Relaxed point defects in SnGe2Si (I-42d)

Each is one defect in a periodic cell, named by the atoms that it adds and removes. Nearby atoms may have rearranged, and its site needn't be the most stable one. Unless it was free, the lattice is the bulk crystal's, which may come from another functional.

One interstitial Si atom (Ge24Si13Sn12, charge +2), loosely relaxed in r2SCAN:
49
Lattice="2.9186 -8.7557 -5.7879 2.9186 8.7557 -5.7879 8.7557 -2.9186 5.7879" pbc="T T T"
Sn 5.922 -2.834 -8.572
Ge 4.506 1.167 -7.326
Ge 4.339 -4.564 -7.181
Ge 7.422 -1.211 -7.152
Sn 3.046 2.804 -5.885
Si 5.853 -5.851 -5.807
Si 5.885 -0.012 -5.771
Si 11.656 -0.006 -5.781
Sn 8.799 -2.942 -5.741
Ge 4.583 -7.296 -4.356
Ge 7.072 -4.364 -4.346
Ge 12.939 -4.362 -4.342
Ge 10.415 -1.451 -4.305
Ge 4.57 -1.442 -4.344
Ge 7.117 1.482 -4.333
Ge 4.573 4.378 -4.346
Si 5.866 -8.739 -2.924
Sn 2.954 -5.822 -2.93
Sn 8.706 -5.788 -2.858
Si 5.813 -2.912 -2.907
Si 11.666 -2.93 -2.888
Sn 2.936 0.02 -2.891
Sn 8.735 -0.013 -2.891
Si 5.835 2.922 -2.912
Ge 1.477 -1.655 -1.47
Ge 7.28 -1.665 -1.462
Ge 10.25 1.621 -1.48
Ge 4.395 1.669 -1.456
Ge 7.28 4.221 -1.492
Ge 10.171 -10.075 -1.396
Ge 7.295 -7.502 -1.442
Ge 4.386 -4.196 -1.442
Ge 10.215 -4.176 -1.431
Sn 5.848 -5.84 -0.008
Sn 11.647 -5.812 0.035
Si 2.915 -2.927 -0.027
Si 8.73 -2.922 -0.03
Sn 0.04 -0.021 -0.014
Sn 5.804 -0.038 -0.046
Si 8.733 2.928 -0.044
Ge 7.49 -4.379 1.436
Ge 4.169 -1.472 1.438
Ge 10.007 -1.479 1.439
Ge 7.368 1.481 1.445
Si 10.137 1.453 1.447
Ge 10.009 -7.319 1.454
Si 8.777 -5.823 2.865
Sn 5.845 -2.911 2.854
Si 8.689 -0.026 2.918

One interstitial Si atom (Ge24Si13Sn12, charge +1, atomic moments summing to 0.5 μB), relaxed in r2SCAN:
49
Lattice="2.9186 -8.7557 -5.7879 2.9186 8.7557 -5.7879 8.7557 -2.9186 5.7879" pbc="T T T"
Sn 5.943 -2.878 -8.601
Ge 4.491 1.175 -7.311
Ge 4.336 -4.573 -7.188
Ge 7.407 -1.24 -7.163
Sn 3.064 2.833 -5.852
Si 5.852 -5.853 -5.804
Si 5.883 -0.017 -5.78
Si 11.659 -0.023 -5.778
Sn 2.931 8.732 -5.786
Sn 8.811 -2.952 -5.747
Ge 4.585 -7.308 -4.352
Ge 7.082 -4.365 -4.347
Ge 12.935 -4.375 -4.315
Ge 10.419 -1.458 -4.297
Ge 4.561 -1.436 -4.343
Ge 7.124 1.465 -4.332
Ge 4.64 4.38 -4.349
Si 5.863 -8.746 -2.914
Sn 2.953 -5.829 -2.929
Sn 8.688 -5.805 -2.861
Si 5.821 -2.905 -2.922
Si 11.66 -2.932 -2.885
Sn 2.909 0.016 -2.897
Sn 8.746 -0.017 -2.885
Si 5.859 2.903 -2.916
Ge 4.402 -4.191 -1.463
Ge 7.259 -1.648 -1.452
Ge 10.258 1.618 -1.463
Ge 4.374 1.675 -1.486
Ge 7.291 4.204 -1.496
Ge 10.193 -10.055 -1.408
Ge 7.288 -7.509 -1.42
Ge 10.193 -4.178 -1.438
Ge 1.47 -1.659 -1.448
Sn 5.845 -5.833 0.004
Sn 11.647 -5.811 0.021
Si 2.953 -2.918 -0.038
Si 8.72 -2.91 -0.033
Sn 5.768 -0.009 -0.045
Si 8.726 2.923 -0.036
Ge 7.493 -4.369 1.447
Ge 4.178 -1.465 1.44
Ge 9.995 -1.459 1.43
Ge 7.349 1.478 1.444
Si 10.135 1.484 1.44
Ge 10.01 -7.319 1.451
Si 8.777 -5.826 2.873
Sn 5.845 -2.905 2.871
Si 8.695 0.015 2.874

One interstitial Sn atom (Ge24Si12Sn13, charge +2), relaxed in r2SCAN:
49
Lattice="2.9186 -8.7557 -5.7879 2.9186 8.7557 -5.7879 8.7557 -2.9186 5.7879" pbc="T T T"
Sn 5.978 -2.734 -8.447
Ge 4.59 1.105 -7.391
Ge 4.322 -4.578 -7.148
Ge 7.513 -1.148 -7.074
Sn 3.099 2.715 -6.007
Si 5.858 -5.849 -5.802
Si 11.644 -0.005 -5.768
Sn 8.822 -2.946 -5.71
Si 5.902 -0.01 -5.746
Ge 4.596 -7.295 -4.362
Ge 4.566 4.386 -4.355
Ge 7.073 -4.363 -4.338
Ge 12.934 -4.35 -4.344
Ge 4.571 -1.444 -4.338
Ge 10.416 -1.439 -4.277
Ge 7.104 1.502 -4.323
Sn 2.973 -5.809 -2.952
Si 5.888 -8.718 -2.922
Sn 8.713 -5.788 -2.865
Si 5.81 -2.915 -2.904
Si 11.671 -2.932 -2.892
Sn 2.926 0.009 -2.894
Sn 8.707 -0.018 -2.896
Si 5.802 2.928 -2.921
Ge 1.461 -1.657 -1.475
Ge 7.266 -1.665 -1.456
Ge 10.222 1.626 -1.525
Ge 4.377 1.667 -1.466
Ge 7.237 4.244 -1.526
Ge 10.133 -10.112 -1.361
Ge 7.309 -7.482 -1.435
Ge 4.38 -4.191 -1.438
Ge 10.218 -4.178 -1.438
Sn 5.787 -0.03 -0.052
Si 8.671 2.964 -0.096
Sn 5.837 -5.841 -0.008
Sn 11.645 -5.807 0.041
Si 2.904 -2.918 -0.032
Si 8.719 -2.937 -0.043
Sn 0.04 -0.026 0
Ge 7.478 -4.381 1.429
Ge 4.161 -1.464 1.43
Ge 9.995 -1.522 1.432
Ge 7.342 1.474 1.436
Ge 10.006 -7.312 1.452
Sn 10.294 1.433 1.453
Sn 5.827 -2.913 2.841
Si 8.764 -5.824 2.854
Si 8.616 -0.08 2.957

One interstitial Sn atom (Ge24Si12Sn13, charge +1, atomic moments summing to 0.4 μB), relaxed in r2SCAN:
49
Lattice="2.9186 -8.7557 -5.7879 2.9186 8.7557 -5.7879 8.7557 -2.9186 5.7879" pbc="T T T"
Sn 5.986 -2.734 -8.426
Ge 4.63 1.022 -7.411
Ge 4.332 -4.571 -7.166
Ge 7.529 -1.13 -7.053
Sn 3.145 2.703 -6.127
Si 5.857 -5.843 -5.798
Si 11.644 -0.02 -5.764
Sn 8.747 2.922 -5.78
Sn 2.927 8.737 -5.782
Sn 8.817 -2.945 -5.705
Si 5.901 -0.022 -5.728
Ge 4.6 -7.299 -4.369
Ge 12.906 -4.371 -4.354
Ge 4.56 4.372 -4.373
Ge 7.085 -4.376 -4.32
Ge 4.565 -1.458 -4.326
Ge 10.423 -1.448 -4.264
Ge 7.098 1.498 -4.305
Si 5.887 -8.712 -2.922
Sn 2.961 -5.834 -2.948
Sn 8.726 -5.808 -2.856
Si 11.663 -2.957 -2.895
Si 5.815 -2.923 -2.893
Sn 2.919 0.013 -2.902
Sn 8.725 -0.005 -2.877
Si 5.779 2.923 -2.931
Ge 1.449 -1.645 -1.464
Ge 4.365 1.666 -1.464
Ge 10.194 1.68 -1.486
Ge 7.189 4.252 -1.526
Ge 10.148 -10.082 -1.383
Ge 7.298 -7.484 -1.419
Ge 4.365 -4.197 -1.437
Ge 10.209 -4.182 -1.422
Ge 7.267 -1.658 -1.444
Si 8.607 2.983 -0.115
Sn 11.634 -5.825 0.048
Si 2.895 -2.915 -0.031
Si 8.721 -2.924 -0.029
Sn 5.785 -0.019 -0.04
Ge 7.479 -4.37 1.446
Ge 4.159 -1.463 1.435
Ge 10.04 -1.485 1.392
Ge 7.368 1.472 1.439
Sn 10.378 1.465 1.364
Ge 9.988 -7.323 1.475
Si 8.758 -5.824 2.87
Sn 5.815 -2.914 2.865
Si 8.665 -0.058 2.921

One interstitial Ge atom (Ge49Si24Sn24, charge +2), relaxed in r2SCAN:
97
Lattice="-8.7557 -8.7557 -5.7879 8.7557 -8.7557 -5.7879 5.8371 -5.8371 11.5759" pbc="T T T"
Ge 1.702 -16.002 -10.183
Sn -0.006 -14.48 -8.676
Ge -4.393 -12.926 -7.263
Ge 1.503 -12.909 -7.201
Ge 1.538 -18.863 -7.148
Sn 2.921 -14.607 -5.78
Si -0.001 -11.659 -5.785
Si 5.798 -11.749 -5.848
Sn -2.994 -14.498 -5.696
Ge 7.062 -10.27 -4.392
Ge -4.555 -10.23 -4.363
Ge -1.258 -7.305 -4.351
Ge 4.562 -7.294 -4.364
Ge 4.595 -18.957 -4.331
Ge 1.274 -16.052 -4.326
Ge -1.24 -13.114 -4.323
Ge 4.567 -13.148 -4.331
Ge 1.267 -10.211 -4.343
Ge 8.758 -8.76 -2.995
Sn 2.92 -17.525 -2.89
Si 0.003 -14.598 -2.886
Si 5.83 -14.614 -2.905
Sn 8.767 -11.801 -2.883
Sn -2.913 -11.667 -2.883
Sn 2.911 -11.681 -2.902
Si -5.787 -8.768 -2.895
Si 0.001 -8.757 -2.899
Si 5.79 -8.754 -2.89
Sn -2.913 -5.849 -2.914
Sn 2.914 -5.847 -2.901
Ge 4.339 -21.655 -1.497
Ge 4.368 -15.856 -1.461
Ge 1.46 -13.331 -1.451
Ge -1.45 -10.015 -1.451
Ge 1.465 -7.504 -1.459
Ge -1.441 -4.209 -1.469
Ge -1.446 -15.87 -1.45
Ge 7.261 -13.376 -1.419
Ge 4.368 -10.047 -1.434
Ge -4.363 -7.478 -1.442
Ge 7.217 -7.415 -1.358
Sn 5.84 -17.499 -0.019
Si -2.898 -14.609 -0.004
Si 2.919 -14.594 -0.009
Si 8.753 -14.62 0.005
Sn 0.005 -11.674 -0.008
Sn 5.833 -11.688 0.009
Si -2.91 -8.761 -0.009
Si 2.916 -8.76 -0.002
Si 8.751 -8.765 0.049
Sn -0.001 -5.863 -0.013
Si 2.92 -2.924 -0.003
Ge 4.158 -18.938 1.41
Ge 7.48 -16.06 1.449
Ge 1.658 -16.05 1.432
Ge -1.646 -13.136 1.43
Ge 4.18 -13.147 1.442
Ge 1.659 -10.224 1.439
Ge -1.656 -7.304 1.439
Ge 1.681 -4.421 1.415
Ge 9.994 -13.163 1.461
Ge 7.48 -10.241 1.462
Ge 4.172 -7.321 1.465
Si 2.917 -17.496 2.892
Si 8.762 -17.512 2.881
Sn 0.01 -14.587 2.872
Sn 5.834 -14.596 2.89
Sn 11.676 -14.618 2.876
Si -2.895 -11.674 2.882
Si 2.93 -11.675 2.883
Si 8.757 -11.687 2.906
Sn 0.009 -8.755 2.875
Sn 5.843 -8.764 2.904
Si 2.916 -5.857 2.908
Ge 10.207 -16.251 4.325
Ge 4.379 -16.248 4.335
Ge 1.476 -12.947 4.319
Ge 7.29 -12.946 4.338
Ge -1.46 -10.392 4.32
Ge 4.379 -10.42 4.334
Ge 10.208 -10.413 4.336
Ge 1.453 -7.116 4.343
Ge 4.405 -4.606 4.323
Si 0.054 -11.611 5.727
Sn 2.927 -14.591 5.78
Sn 8.752 -14.601 5.777
Si 5.837 -11.681 5.783
Si 11.663 -11.67 5.783
Sn 2.932 -8.757 5.777
Sn 8.761 -8.762 5.79
Sn 3 -3.026 5.879
Ge 1.286 -10.204 7.235
Ge 7.104 -10.227 7.22
Ge 4.584 -7.302 7.221
Si 5.837 -8.771 8.662
Ge 7.333 -7.53 10.08
Sn 5.837 -5.836 11.421
